Relaxed point defects in Cd2SiO4 (Fd-3m)

Each is one defect in a periodic cell, named by the atoms that it adds and removes. Nearby atoms may have rearranged, and its site needn't be the most stable one. Unless it was free, the lattice is the bulk crystal's, which may come from another functional.

O in place of one Cd atom (Cd23O49Si12, charge -2), loosely relaxed in r2SCAN:
84
Lattice="-8.6931 -4.3466 4.3466 -4.3466 4.3466 8.6931 -4.3466 8.6931 -4.3466" pbc="T T T"
Cd -4.34 6.545 -2.377
O -6.702 6.463 -2.329
O -4.543 2.241 -0.108
Cd -6.496 6.431 -0.083
O -8.804 6.649 -0.095
Cd -2.194 2.223 -0.045
O -6.584 4.076 0.036
O -4.2 6.402 0.048
Cd -8.856 4.309 0.11
O -11.06 4.459 0.108
O -6.605 8.824 0.053
Si -7.569 9.789 0.987
Si -7.64 1.065 1.062
Si -11.933 5.475 1.083
O -4.22 4.449 1.94
O -8.498 8.886 1.95
O -6.672 2.005 2.025
O -12.918 4.523 2.017
O -10.958 6.414 2.029
Cd -2.149 0.035 2.132
O -8.544 0.093 2.053
Cd -4.352 2.167 2.148
O -10.726 2.347 2.249
O -6.284 6.598 2.199
O -4.478 -0.122 2.327
O -2.011 2.345 2.276
O -8.817 4.253 2.33
Cd -6.573 4.345 2.261
Cd -8.569 6.701 2.284
Cd -10.676 8.798 2.349
Si -9.792 3.275 3.234
Si -5.343 7.567 3.161
Si -5.416 -1.086 3.303
O -6.26 8.488 4.097
O -8.867 11.13 4.126
O -8.832 2.302 4.193
O -10.727 4.243 4.199
O -13.111 6.663 4.195
O -6.365 -0.13 4.269
Cd -6.513 2.129 4.325
Cd -4.28 4.333 4.262
Cd -12.985 4.364 4.263
Cd -8.664 -0.015 4.363
O -11.001 0.124 4.369
O -4.191 2.066 4.39
O -8.531 6.21 4.431
Cd -10.683 6.667 4.405
O -8.559 -2.283 4.454
O -6.579 4.414 4.511
O -11.119 8.833 4.503
Si -11.958 1.074 5.337
Si -7.583 5.378 5.431
Si -11.995 9.793 5.455
O -8.521 8.627 5.739
O -10.989 1.985 6.332
O -15.306 6.439 6.255
O -8.542 4.433 6.417
O -6.638 6.346 6.386
Cd -8.687 2.14 6.503
O -13.088 4.182 6.548
Cd -10.833 4.283 6.451
Cd -13.058 6.517 6.501
O -12.93 8.856 6.46
O -8.76 -0.121 6.632
O -6.419 2.381 6.599
O -4.486 4.275 6.557
O -10.805 6.555 6.708
O -9.285 8.756 7.01
Si -5.454 3.348 7.542
Si -9.717 -1.075 7.59
Si -9.992 7.484 7.77
O -10.68 -0.116 8.547
O -13.095 2.25 8.485
O -6.421 4.299 8.507
Cd -15.454 6.257 8.496
Cd -10.853 2.172 8.682
Cd -8.706 4.315 8.711
O -8.609 2.064 8.831
O -11.02 4.462 8.797
O -12.983 6.33 8.813
Cd -15.143 4.363 10.695
Cd -13.043 2.175 10.83
Cd -10.87 0.022 10.886
O -10.726 2.324 11.017

O in place of one Cd atom (Cd23O49Si12, charge -4), loosely relaxed in r2SCAN:
84
Lattice="-8.6931 -4.3466 4.3466 -4.3466 4.3466 8.6931 -4.3466 8.6931 -4.3466" pbc="T T T"
Cd -4.388 6.343 -2.291
O -6.741 6.373 -2.292
O -4.503 4.171 -1.505
Cd -2.332 2.348 -0.057
O -8.815 6.606 -0.144
O -4.669 2.13 0.011
O -6.598 4.131 -0.006
Cd -6.496 6.469 -0.02
O -6.558 8.82 -0.021
Cd -8.841 4.321 0.11
O -11.034 4.407 0.091
O -4.196 6.395 0.098
Si -7.513 9.747 0.943
Si -7.688 1.062 1.116
Si -11.982 5.374 1.053
O -8.467 8.775 1.792
O -4.195 4.404 1.903
Cd -2.128 -0.035 2.03
O -12.945 4.408 2.001
O -11.024 6.273 2.011
O -8.624 0.166 2.136
O -6.692 1.994 2.069
Cd -4.382 2.085 2.202
Cd -6.572 4.324 2.222
O -6.333 6.623 2.238
Cd -8.764 6.653 2.209
O -4.454 -0.195 2.293
O -10.707 2.338 2.326
O -2.061 2.274 2.289
O -8.805 4.238 2.348
Si -5.256 7.527 3.119
Si -5.433 -1.134 3.256
Si -9.756 3.243 3.277
Cd -9.628 9.529 3.409
O -8.929 11.591 4.105
O -6.369 -0.171 4.166
O -8.79 2.292 4.244
O -10.687 4.237 4.228
Cd -12.927 4.321 4.196
Cd -4.341 4.286 4.198
O -13.179 6.605 4.221
Cd -10.826 6.651 4.272
O -8.616 -2.407 4.416
Cd -8.587 -0.14 4.449
O -10.901 0.167 4.412
Cd -6.505 2.029 4.412
O -4.175 2.052 4.42
O -8.611 6.284 4.424
O -6.666 4.401 4.452
O -11.243 8.774 4.568
O -8.156 9.312 4.875
Si -11.924 1.064 5.346
Si -7.671 5.366 5.365
Si -12.092 9.744 5.523
O -10.966 1.991 6.342
O -6.711 6.308 6.326
O -15.327 6.371 6.299
Cd -6.756 8.565 6.286
O -13.046 4.134 6.443
O -8.585 4.399 6.368
O -4.591 4.497 6.426
Cd -8.623 2.026 6.528
Cd -10.817 4.322 6.46
Cd -13.053 6.472 6.532
O -13.059 8.822 6.479
O -6.411 2.519 6.624
O -8.87 -0.171 6.666
O -10.796 6.623 6.708
Si -5.559 3.663 7.475
Si -9.778 -1.136 7.602
Si -9.916 7.534 7.78
O -13.021 2.126 8.365
O -6.609 4.494 8.446
O -14.537 4.162 8.539
O -10.74 -0.196 8.581
Cd -15.325 6.332 8.65
Cd -10.839 2.079 8.654
Cd -8.838 4.29 8.691
O -11.133 4.404 8.84
O -12.936 6.39 8.84
O -8.615 2.052 8.863
Cd -13.096 2.348 10.693
Cd -11.011 -0.037 10.907
O -10.746 2.274 10.975

O in place of one Cd atom (Cd23O49Si12, charge -1, atomic moments summing to 0.9 μB), loosely relaxed in r2SCAN:
84
Lattice="-8.6931 -4.3466 4.3466 -4.3466 4.3466 8.6931 -4.3466 8.6931 -4.3466" pbc="T T T"
O -6.64 6.409 -2.299
Cd -4.307 6.641 -2.342
O -4.536 2.256 -0.123
O -8.807 6.647 -0.095
Cd -2.173 2.217 -0.035
O -6.55 4.119 -0.018
O -4.227 6.384 0.025
Cd -6.521 6.481 -0.042
Cd -8.85 4.322 0.101
O -11.067 4.444 0.113
O -6.61 8.834 0.057
Si -7.577 9.795 0.993
Si -7.619 1.077 1.052
Si -11.925 5.484 1.078
O -4.231 4.452 1.934
O -8.506 0.097 2.049
O -6.656 2.027 2.012
O -12.921 4.561 2.032
O -10.948 6.424 2.016
O -8.494 8.898 1.972
Cd -2.165 0.031 2.144
Cd -4.345 2.172 2.154
O -10.739 2.308 2.235
O -6.294 6.604 2.233
O -4.469 -0.127 2.319
O -2.013 2.351 2.274
O -8.83 4.23 2.318
Cd -6.579 4.347 2.253
Cd -8.577 6.71 2.278
Cd -10.678 8.799 2.35
Si -9.796 3.253 3.228
Si -5.353 7.576 3.193
Si -5.414 -1.082 3.303
O -6.294 8.491 4.135
O -8.836 2.288 4.184
O -10.757 4.204 4.185
O -13.119 6.669 4.199
O -8.88 11.091 4.162
O -6.359 -0.119 4.263
O -11.026 0.123 4.327
Cd -6.512 2.14 4.329
Cd -4.287 4.344 4.267
Cd -13.017 4.37 4.298
Cd -10.738 6.601 4.342
O -8.553 -2.278 4.45
Cd -8.652 -0.014 4.368
O -4.194 2.077 4.4
O -8.561 6.203 4.417
O -6.581 4.431 4.523
O -11.046 8.814 4.539
Si -11.97 1.07 5.325
Si -7.604 5.389 5.424
Si -11.967 9.773 5.469
O -8.672 8.473 5.698
O -10.999 1.982 6.315
O -15.307 6.45 6.251
Cd -10.842 4.273 6.447
O -8.547 4.441 6.421
O -6.695 6.424 6.373
Cd -8.689 2.147 6.502
Cd -13.054 6.531 6.502
O -12.918 8.848 6.465
O -8.758 -0.114 6.639
O -6.415 2.373 6.618
O -13.107 4.195 6.576
O -4.486 4.264 6.582
O -10.794 6.571 6.671
O -9.155 8.68 6.936
Si -9.724 -1.067 7.591
Si -5.45 3.333 7.563
Si -10.026 7.436 7.787
O -10.686 -0.105 8.545
O -13.1 2.262 8.511
O -6.415 4.292 8.526
Cd -15.436 6.286 8.478
Cd -10.837 2.178 8.677
Cd -8.696 4.306 8.709
O -8.566 2.047 8.844
O -10.996 4.476 8.783
O -12.968 6.344 8.807
Cd -15.101 4.39 10.681
Cd -13.042 2.167 10.838
Cd -10.86 0.038 10.876
O -10.721 2.328 11.014

O in place of one Cd atom (Cd23O49Si12, charge -3, atomic moments summing to 0.9 μB), loosely relaxed in r2SCAN:
84
Lattice="-8.6931 -4.3466 4.3466 -4.3466 4.3466 8.6931 -4.3466 8.6931 -4.3466" pbc="T T T"
O -6.72 6.39 -2.301
Cd -4.398 6.375 -2.312
O -8.815 6.615 -0.155
O -4.606 2.208 -0.051
Cd -2.273 2.302 -0.04
O -6.562 4.143 -0.031
Cd -6.503 6.475 -0.018
O -6.56 8.834 0
Cd -8.822 4.313 0.09
O -11.047 4.392 0.086
O -4.203 6.381 0.086
Si -7.519 9.773 0.948
Si -7.671 1.073 1.1
Si -11.975 5.369 1.059
O -8.443 8.771 1.803
O -4.211 4.435 1.938
O -12.951 4.396 1.988
O -11.02 6.27 2.014
Cd -2.157 -0.011 2.077
O -8.605 0.149 2.108
O -6.683 2.006 2.055
Cd -4.387 2.125 2.174
Cd -6.585 4.327 2.218
Cd -8.762 6.625 2.194
O -6.349 6.626 2.245
O -4.461 -0.168 2.288
O -10.737 2.302 2.295
O -2.065 2.291 2.289
O -8.825 4.203 2.327
Si -5.314 7.566 3.132
Si -5.434 -1.114 3.253
Si -9.774 3.217 3.26
Cd -9.689 9.422 3.355
O -6.015 8.578 4.14
O -8.902 11.41 4.123
O -6.364 -0.155 4.173
O -8.808 2.27 4.227
O -10.709 4.203 4.208
Cd -12.947 4.316 4.216
Cd -4.349 4.332 4.228
O -13.192 6.614 4.221
Cd -10.842 6.624 4.27
O -8.604 -2.399 4.428
O -10.927 0.148 4.426
Cd -6.503 2.04 4.406
O -4.173 2.069 4.414
O -8.625 6.241 4.41
Cd -8.564 -0.128 4.469
O -6.651 4.404 4.47
O -11.247 8.767 4.59
O -8.177 9.022 4.911
Si -11.934 1.072 5.362
Si -7.656 5.382 5.378
Si -12.092 9.773 5.518
O -6.704 6.348 6.332
O -15.335 6.391 6.316
O -10.979 2.004 6.351
Cd -10.816 4.325 6.447
O -8.564 4.403 6.384
Cd -6.616 8.634 6.41
Cd -8.627 2.038 6.533
O -13.064 4.146 6.473
O -4.555 4.431 6.492
Cd -13.052 6.477 6.533
O -13.038 8.835 6.479
O -6.399 2.475 6.635
O -8.863 -0.157 6.669
O -10.788 6.625 6.683
O -8.893 8.58 7.025
Si -5.522 3.573 7.509
Si -9.783 -1.114 7.602
Si -9.904 7.563 7.72
O -13.085 2.208 8.428
O -6.537 4.429 8.48
O -10.748 -0.169 8.575
Cd -10.862 2.125 8.649
Cd -15.354 6.359 8.635
Cd -8.803 4.332 8.685
O -11.094 4.437 8.823
O -12.949 6.381 8.831
O -8.624 2.072 8.863
Cd -13.075 2.303 10.759
Cd -10.96 -0.012 10.882
O -10.746 2.291 10.972

O in place of one Si atom (Cd24O49Si11, charge +2, atomic moments summing to 1.8 μB), loosely relaxed in r2SCAN:
84
Lattice="-8.6931 -4.3466 4.3466 -4.3466 4.3466 8.6931 -4.3466 8.6931 -4.3466" pbc="T T T"
O -6.685 6.322 -2.293
Cd -4.393 6.379 -2.1
O -4.477 2.274 -0.11
O -6.33 4.225 -0.12
O -8.845 6.623 -0.095
Cd -2.259 2.205 -0.041
Cd -8.564 4.331 -0.044
Cd -6.516 6.541 -0.012
O -4.229 6.368 0.184
O -6.696 8.823 0.192
O -10.933 4.651 0.267
Si -7.586 1.111 1.068
O -11.664 5.44 1.07
Si -7.636 9.792 1.126
O -10.947 6.246 1.861
O -8.581 0.183 2.004
O -6.641 2.053 2.051
O -4.194 4.441 2.079
O -8.6 8.839 2.094
Cd -2.296 -0.042 2.21
Cd -4.339 2.153 2.206
O -2.01 2.272 2.24
O -8.84 4.266 2.246
Cd -6.491 4.341 2.178
Cd -8.575 6.552 2.193
O -4.546 -0.156 2.327
O -10.763 2.353 2.252
O -13.17 4.161 2.322
O -6.344 6.643 2.285
Si -9.808 3.326 3.211
Si -5.477 -1.125 3.295
Si -5.418 7.598 3.262
O -13.115 6.595 4.14
O -8.802 -1.987 4.236
O -8.848 2.389 4.192
O -10.763 4.281 4.169
O -6.389 8.537 4.215
O -6.443 -0.173 4.265
Cd -8.749 0.177 4.282
O -8.771 11.059 4.289
Cd -6.528 2.197 4.362
Cd -4.334 4.329 4.36
Cd -10.852 6.52 4.393
Cd -8.689 8.704 4.364
O -11.024 0.151 4.459
O -4.238 2.045 4.505
Cd -13.094 4.306 4.464
O -6.652 4.483 4.465
O -8.591 6.387 4.451
O -10.995 8.79 4.464
Si -7.628 5.424 5.417
Si -11.971 9.744 5.419
Si -11.953 1.073 5.471
O -10.972 2.038 6.399
O -8.574 4.473 6.385
O -15.349 6.398 6.427
O -6.688 6.4 6.357
O -12.938 8.777 6.369
Cd -6.516 0.08 6.533
Cd -8.672 2.187 6.522
Cd -10.846 4.332 6.513
Cd -13.035 6.504 6.492
O -8.757 -0.148 6.613
O -8.803 8.515 6.646
O -6.35 2.354 6.69
O -13.146 4.228 6.683
O -4.407 4.239 6.686
O -10.738 6.64 6.669
Si -9.736 -1.119 7.539
Si -5.392 3.316 7.648
Si -9.769 7.579 7.619
O -10.691 -0.174 8.51
O -13.145 2.28 8.531
O -6.367 4.279 8.581
Cd -10.848 2.152 8.685
Cd -8.692 4.322 8.699
Cd -15.178 6.467 8.699
O -8.564 2.027 8.818
O -10.988 4.472 8.824
O -12.897 6.418 8.795
Cd -10.856 -0.024 10.783
Cd -13.074 2.222 10.752
Cd -15.196 4.34 10.862
O -10.764 2.238 11.034

O in place of one Si atom (Cd24O49Si11, charge -2), loosely relaxed in r2SCAN:
84
Lattice="-8.6931 -4.3466 4.3466 -4.3466 4.3466 8.6931 -4.3466 8.6931 -4.3466" pbc="T T T"
Cd -4.36 6.374 -2.157
O -6.681 6.451 -2.25
O -6.399 4.242 -0.158
O -8.822 6.65 -0.157
O -4.494 2.309 -0.121
Cd -2.225 2.205 -0.013
Cd -8.783 4.382 0.048
Cd -6.558 6.575 0.009
O -6.597 8.873 0.084
O -11.111 4.224 0.158
O -4.288 6.437 0.175
Si -7.583 1.125 1.025
Si -7.547 9.832 1.057
O -11.628 4.831 1.413
O -8.553 0.204 1.944
O -12.885 4.217 1.936
O -6.615 2.067 1.987
O -8.449 8.89 2.024
Cd -2.131 0.045 2.111
Cd -6.546 4.339 2.147
O -4.264 4.497 2.071
Cd -10.822 -0.075 2.218
Cd -4.326 2.183 2.178
Cd -8.624 6.558 2.194
O -4.451 -0.115 2.287
O -10.724 2.221 2.314
O -2.058 2.313 2.337
O -8.819 4.155 2.297
O -6.373 6.638 2.301
O -10.683 6.745 2.356
Si -9.794 3.218 3.246
Si -5.427 7.609 3.247
Si -5.425 -1.064 3.251
O -8.85 -2.028 4.192
O -6.343 -0.073 4.174
O -8.817 2.285 4.223
O -10.741 4.155 4.221
O -13.196 6.65 4.219
O -6.405 8.511 4.228
O -8.85 10.912 4.189
Cd -8.695 0.034 4.345
Cd -6.512 2.155 4.313
Cd -12.993 4.381 4.258
Cd -8.741 8.631 4.3
Cd -4.365 4.355 4.363
Cd -10.846 6.556 4.412
O -11.095 0.202 4.487
O -4.183 2.076 4.456
O -6.659 4.43 4.457
O -8.54 6.349 4.5
O -11.018 8.887 4.592
Si -7.612 5.386 5.428
Si -12.014 1.124 5.457
Si -11.985 9.83 5.494
O -11.052 2.067 6.425
O -8.582 4.429 6.382
O -6.679 6.336 6.362
O -15.289 6.452 6.36
O -12.958 8.873 6.444
Cd -6.497 0.095 6.545
Cd -8.728 2.155 6.528
Cd -10.891 4.339 6.493
Cd -13.031 6.577 6.483
O -6.415 2.309 6.625
O -13.197 4.242 6.64
O -4.484 4.158 6.631
O -8.809 8.51 6.634
O -8.866 -0.073 6.695
O -10.737 6.637 6.665
Si -9.787 -1.065 7.615
Si -5.428 3.227 7.611
Si -9.792 7.609 7.612
O -13.161 2.309 8.545
O -10.753 -0.115 8.587
O -6.407 4.159 8.554
Cd -10.859 2.185 8.711
Cd -8.674 4.356 8.677
Cd -15.198 6.379 8.68
O -10.969 4.498 8.776
O -12.866 6.438 8.752
O -8.583 2.076 8.856
Cd -13.055 2.208 10.814
Cd -10.929 0.045 10.907
O -10.702 2.312 10.98

O in place of one Si atom (Cd24O49Si11, charge -4), loosely relaxed in r2SCAN:
84
Lattice="-8.6931 -4.3466 4.3466 -4.3466 4.3466 8.6931 -4.3466 8.6931 -4.3466" pbc="T T T"
O -6.582 6.392 -2.462
Cd -4.153 6.734 -2.304
Cd -6.492 6.416 -0.266
O -6.468 4.176 -0.168
O -8.727 6.673 -0.246
O -4.529 2.304 -0.127
O -10.969 3.926 -0.131
Cd -2.313 2.248 -0.007
O -6.854 8.71 0.127
Cd -9.001 4.471 0.231
O -4.294 6.34 0.202
Si -7.548 1.087 1.039
Si -7.638 9.783 1.065
O -10.376 5.902 1.885
O -11.459 6.958 1.896
O -8.499 0.147 1.971
O -6.574 2.026 1.999
Cd -2.078 0.056 2.114
Cd -6.528 4.336 2.084
O -4.26 4.437 2.09
Cd -8.446 6.743 2.122
O -4.397 -0.149 2.188
Cd -4.334 2.12 2.204
O -8.538 8.939 2.163
Cd -10.771 -0.001 2.327
O -10.65 2.198 2.312
O -6.285 6.642 2.274
O -2.113 2.348 2.393
O -8.698 4.038 2.415
O -13.08 4.378 2.592
Si -5.361 -1.071 3.186
Si -9.731 3.132 3.296
Si -5.423 7.57 3.315
Cd -11.042 6.248 3.993
O -8.963 -2.218 4.136
O -6.225 -0.048 4.125
O -8.942 10.902 4.141
O -8.804 2.108 4.239
Cd -6.582 2.191 4.281
O -10.661 4.041 4.293
O -13.225 6.732 4.31
O -6.453 8.414 4.286
Cd -4.395 4.314 4.353
O -6.701 4.5 4.416
O -8.677 6.355 4.416
Cd -8.458 -0.253 4.494
O -4.282 2.04 4.489
Cd -8.826 8.61 4.543
O -11.059 8.728 4.489
O -11.02 0.186 4.576
Cd -13.283 4.307 4.649
Si -7.69 5.433 5.366
Si -11.95 9.786 5.385
Si -12.012 1.091 5.489
O -15.26 6.334 6.23
O -8.604 4.443 6.332
O -6.794 6.415 6.303
O -12.916 8.957 6.402
O -11.12 2.089 6.473
Cd -8.827 2.143 6.457
Cd -10.891 4.416 6.495
Cd -6.422 0.224 6.608
O -6.487 2.387 6.586
O -4.542 4.161 6.572
O -10.665 6.679 6.564
Cd -12.927 6.768 6.552
O -8.946 -0.049 6.727
O -13.189 4.285 6.816
O -8.791 8.635 6.751
Si -5.466 3.262 7.582
Si -9.794 7.626 7.592
Si -9.826 -1.055 7.662
O -6.42 4.207 8.524
Cd -15.148 6.223 8.515
O -10.806 -0.096 8.617
O -13.153 2.262 8.575
Cd -8.637 4.323 8.613
O -8.546 2.036 8.743
Cd -10.835 2.178 8.74
O -10.925 4.469 8.777
O -12.797 6.392 8.77
Cd -13.113 2.159 10.783
Cd -10.914 -0.003 10.875
O -10.706 2.342 10.968

O in place of one Si atom (Cd24O49Si11, charge +1, atomic moments summing to 0.9 μB), loosely relaxed in r2SCAN:
84
Lattice="-8.6931 -4.3466 4.3466 -4.3466 4.3466 8.6931 -4.3466 8.6931 -4.3466" pbc="T T T"
O -6.686 6.315 -2.299
Cd -4.402 6.362 -2.096
O -4.505 2.268 -0.108
O -6.34 4.231 -0.124
O -8.812 6.642 -0.116
Cd -2.259 2.18 -0.019
Cd -8.576 4.349 -0.043
Cd -6.504 6.561 -0.011
O -10.899 4.67 0.227
O -4.224 6.35 0.178
O -6.702 8.836 0.197
O -11.636 5.505 1.018
Si -7.598 1.115 1.064
Si -7.642 9.798 1.131
O -10.912 6.302 1.847
O -8.579 0.186 2.001
O -6.645 2.059 2.039
O -4.19 4.438 2.08
O -8.6 8.836 2.095
Cd -10.839 -0.003 2.176
Cd -2.273 -0.038 2.21
Cd -4.339 2.155 2.207
Cd -6.491 4.344 2.174
Cd -8.589 6.546 2.178
O -4.509 -0.142 2.304
O -2.019 2.259 2.293
O -10.784 2.358 2.271
O -13.176 4.121 2.307
O -8.83 4.252 2.256
O -6.349 6.644 2.295
Si -9.804 3.321 3.224
Si -5.446 -1.102 3.28
Si -5.42 7.601 3.268
O -8.803 -2.028 4.233
O -6.384 -0.136 4.247
O -8.845 2.371 4.189
O -10.746 4.278 4.186
O -13.117 6.626 4.177
O -6.387 8.546 4.22
Cd -8.719 0.132 4.301
Cd -6.532 2.192 4.349
O -8.786 11.024 4.277
Cd -13.083 4.317 4.449
Cd -4.336 4.326 4.37
O -8.585 6.386 4.449
Cd -10.86 6.517 4.371
Cd -8.687 8.696 4.36
O -11.015 0.134 4.461
O -4.243 2.054 4.513
O -6.648 4.484 4.467
O -10.995 8.788 4.46
Si -7.623 5.427 5.417
Si -11.974 9.737 5.415
Si -11.945 1.059 5.464
O -10.974 2.033 6.394
O -8.572 4.472 6.379
O -15.362 6.408 6.436
O -6.688 6.402 6.361
O -12.943 8.778 6.368
Cd -6.521 0.065 6.52
Cd -8.678 2.177 6.513
Cd -10.854 4.333 6.509
Cd -13.051 6.505 6.495
O -8.776 -0.149 6.631
O -8.805 8.501 6.646
O -6.363 2.338 6.677
O -13.152 4.227 6.687
O -4.43 4.225 6.696
O -10.75 6.639 6.662
Si -9.747 -1.115 7.571
Si -9.784 7.574 7.619
Si -5.41 3.291 7.655
O -10.707 -0.16 8.532
O -13.147 2.282 8.538
O -6.4 4.227 8.586
Cd -10.846 2.16 8.689
Cd -8.697 4.317 8.688
Cd -15.202 6.5 8.712
O -8.566 2.014 8.808
O -10.999 4.48 8.814
O -12.909 6.428 8.796
Cd -10.867 -0.001 10.814
Cd -13.067 2.218 10.769
O -10.727 2.269 11.013

O in place of one Si atom (Cd24O49Si11, charge -1, atomic moments summing to 0.9 μB), loosely relaxed in r2SCAN:
84
Lattice="-8.6931 -4.3466 4.3466 -4.3466 4.3466 8.6931 -4.3466 8.6931 -4.3466" pbc="T T T"
O -6.66 6.447 -2.248
Cd -4.367 6.371 -2.152
Cd -2.138 4.275 -2.138
O -8.826 6.636 -0.154
O -4.504 2.291 -0.112
O -6.383 4.241 -0.143
Cd -2.254 2.207 -0.017
Cd -8.707 4.375 0.032
Cd -6.555 6.568 0.019
O -4.276 6.446 0.147
O -6.596 8.867 0.099
O -11.128 4.295 0.257
Si -7.595 1.127 1.038
O -11.951 5.06 1.089
Si -7.553 9.827 1.071
O -12.783 4.294 1.912
O -8.571 0.205 1.956
O -6.631 2.073 2.001
O -8.46 8.885 2.038
Cd -2.155 0.034 2.144
O -4.251 4.5 2.057
Cd -4.341 2.184 2.182
Cd -6.537 4.341 2.173
Cd -8.616 6.545 2.197
O -4.459 -0.123 2.291
O -10.753 2.248 2.288
O -2.051 2.292 2.326
O -8.837 4.162 2.276
O -6.364 6.635 2.295
O -10.694 6.688 2.345
Si -9.802 3.223 3.238
Si -5.431 -1.076 3.252
Si -5.421 7.601 3.251
O -8.865 -2.018 4.174
O -6.356 -0.088 4.178
O -8.826 2.302 4.215
O -10.764 4.162 4.203
O -13.192 6.637 4.213
O -6.402 8.499 4.23
O -8.813 10.931 4.228
Cd -8.701 0.056 4.339
Cd -6.511 2.148 4.33
Cd -13.008 4.375 4.333
Cd -8.731 8.62 4.309
Cd -4.352 4.343 4.365
Cd -10.842 6.546 4.423
O -11.084 0.205 4.469
O -4.182 2.07 4.464
O -6.644 4.423 4.47
O -8.538 6.335 4.501
O -11.002 8.885 4.581
Si -12.002 1.127 5.445
Si -7.605 5.381 5.435
Si -11.969 9.827 5.487
O -11.039 2.073 6.409
O -8.57 4.423 6.395
O -6.671 6.333 6.37
O -15.288 6.447 6.38
O -12.941 8.867 6.445
Cd -6.504 0.066 6.535
Cd -8.709 2.148 6.529
Cd -10.867 4.341 6.502
Cd -13.02 6.567 6.484
O -6.391 2.3 6.648
O -8.81 8.499 6.638
O -8.861 -0.088 6.683
O -13.182 4.241 6.657
O -4.45 4.159 6.664
O -10.743 6.634 6.675
Si -9.787 -1.076 7.608
Si -5.412 3.223 7.627
Si -9.788 7.6 7.619
O -13.152 2.29 8.536
O -10.748 -0.123 8.581
O -6.376 4.158 8.59
Cd -10.858 2.184 8.699
Cd -8.675 4.344 8.687
Cd -15.193 6.371 8.674
O -10.982 4.5 8.788
O -12.893 6.446 8.764
O -8.576 2.07 8.858
Cd -13.057 2.206 10.786
Cd -10.895 0.033 10.884
O -10.713 2.292 10.988

O in place of one Si atom (Cd24O49Si11, charge -3, atomic moments summing to 0.9 μB), loosely relaxed in r2SCAN:
84
Lattice="-8.6931 -4.3466 4.3466 -4.3466 4.3466 8.6931 -4.3466 8.6931 -4.3466" pbc="T T T"
O -6.636 6.319 -2.396
Cd -4.262 6.519 -2.174
O -6.384 4.215 -0.152
Cd -6.506 6.514 -0.155
O -8.79 6.669 -0.158
O -4.496 2.302 -0.139
O -10.736 4.139 -0.111
Cd -2.238 2.189 0.002
Cd -8.662 4.341 0.007
O -4.292 6.345 0.234
O -6.791 8.751 0.153
Si -7.535 1.079 1.04
Si -7.667 9.749 1.089
O -11.659 6.728 1.895
O -8.509 0.17 1.972
O -6.577 2.036 2.003
Cd -2.164 -0.007 2.129
Cd -6.501 4.348 2.128
O -4.238 4.441 2.114
O -10.667 5.831 2.052
Cd -8.56 6.581 2.129
O -8.625 8.83 2.092
Cd -10.801 -0.033 2.249
Cd -4.31 2.139 2.197
O -4.437 -0.137 2.254
O -10.662 2.231 2.346
O -6.35 6.653 2.29
O -2.083 2.336 2.361
O -13.148 4.227 2.417
O -8.735 4.156 2.359
Si -5.404 -1.081 3.233
Si -9.757 3.243 3.269
Si -5.435 7.603 3.278
O -8.859 -2.036 4.166
O -6.316 -0.095 4.184
O -8.801 2.267 4.241
O -6.413 8.519 4.243
O -8.881 10.949 4.163
Cd -6.548 2.189 4.293
O -10.689 4.159 4.276
Cd -10.925 6.443 4.309
O -13.186 6.698 4.262
Cd -8.682 0.028 4.351
Cd -4.379 4.327 4.376
O -6.688 4.491 4.434
O -8.629 6.388 4.423
Cd -8.727 8.69 4.397
O -11 8.756 4.407
O -11.059 0.173 4.53
O -4.279 2.027 4.493
Cd -13.155 4.327 4.492
Si -7.66 5.442 5.381
Si -11.943 9.74 5.365
Si -12.001 1.082 5.495
O -8.6 4.481 6.349
O -15.364 6.315 6.339
O -6.74 6.41 6.31
O -12.888 8.82 6.315
Cd -6.526 0.115 6.492
O -11.058 2.059 6.453
Cd -8.753 2.19 6.495
Cd -10.894 4.365 6.528
Cd -13.087 6.601 6.532
O -6.445 2.337 6.599
O -4.531 4.187 6.598
O -10.719 6.663 6.614
O -8.906 -0.045 6.714
O -13.179 4.251 6.71
O -8.8 8.574 6.663
Si -9.803 -1.067 7.634
Si -5.452 3.253 7.586
Si -9.776 7.608 7.585
O -6.429 4.199 8.51
O -10.787 -0.131 8.606
O -13.162 2.296 8.552
Cd -10.831 2.144 8.724
Cd -8.654 4.331 8.657
Cd -15.183 6.408 8.681
O -8.539 2.029 8.763
O -10.914 4.445 8.797
O -12.783 6.357 8.752
Cd -13.05 2.179 10.792
Cd -10.906 -0.008 10.865
O -10.69 2.334 10.958
